Relaxed crystal structures

Nd3SbSe2 (Immm), relaxed in r2SCAN:
{"group": "Immm", "cell": {"a": 4.334, "b": 6.14, "c": 12.945}, "sites": [["Nd", "2a", 0, 0, 0], ["Nd", "4i", 0, 0, 0.3273], ["Sb", "2d", 0.5, 0, 0.5], ["Se", "4j", 0.5, 0, 0.1645]]}

Dy2SbSe (Pmmn), relaxed in r2SCAN:
{"group": "Pmmn", "origin": 2, "cell": {"a": 4.22, "b": 5.984, "c": 8.426}, "sites": [["Dy", "2a", 0.25, 0.25, 0.117], ["Dy", "2a", 0.25, 0.25, 0.6334], ["Sb", "2b", 0.25, 0.75, 0.6274], ["Se", "2b", 0.25, 0.75, 0.1216]]}

Er3Sb2Se (Immm), relaxed in r2SCAN:
{"group": "Immm", "cell": {"a": 4.237, "b": 6.004, "c": 12.689}, "sites": [["Er", "2a", 0, 0, 0], ["Er", "4i", 0, 0, 0.3386], ["Sb", "4j", 0.5, 0, 0.1684], ["Se", "2d", 0.5, 0, 0.5]]}

Pr4Sb3Se (P2/c), relaxed in r2SCAN:
{"group": "P2/c", "cell": {"a": 7.781, "b": 8.989, "c": 7.788, "beta": 109.51}, "sites": [["Pr", "4g", 0.2519, 0.1272, 0.0027], ["Pr", "4g", 0.2537, 0.3772, 0.4996], ["Sb", "2e", 0, 0.1262, 0.25], ["Sb", "2e", 0, 0.624, 0.25], ["Sb", "2f", 0.5, 0.8734, 0.25], ["Se", "2f", 0.5, 0.3771, 0.25]]}

NdSbSe (Pnma), relaxed in r2SCAN:
{"group": "Pnma", "cell": {"a": 18.336, "b": 4.221, "c": 4.21}, "sites": [["Nd", "4c", 0.1479, 0.25, 0.2423], ["Sb", "4c", 0.0004, 0.25, 0.7401], ["Se", "4c", 0.3133, 0.25, 0.2437]]}

GeSb3Se6 (R3), relaxed in r2SCAN:
{"group": "R3", "cell": {"a": 6.884, "c": 23.251}, "sites": [["Ge", "3a", 0, 0, 0], ["Sb", "3a", 0, 0, 0.1768], ["Sb", "3a", 0, 0, 0.5081], ["Sb", "3a", 0, 0, 0.6763], ["Se", "9b", -0.0026, 0.3666, 0.2831], ["Se", "9b", 0.0051, 0.6311, 0.781]]}

Sb3AsSe6 (R3), relaxed in r2SCAN:
{"group": "R3", "cell": {"a": 6.809, "c": 25.524}, "sites": [["As", "3a", 0, 0, 0], ["Sb", "3a", 0, 0, 0.1683], ["Sb", "3a", 0, 0, 0.5018], ["Sb", "3a", 0, 0, 0.673], ["Se", "9b", -0.0113, 0.3719, 0.2842], ["Se", "9b", 0.0003, 0.6385, 0.7803]]}

Sb2Se3 (P-31m), relaxed in r2SCAN:
{"group": "P-31m", "cell": {"a": 6.783, "c": 11.315}, "sites": [["Sb", "4h", "1/3", "2/3", 0.2883], ["Se", "6k", 0.3577, 0, 0.1676]]}
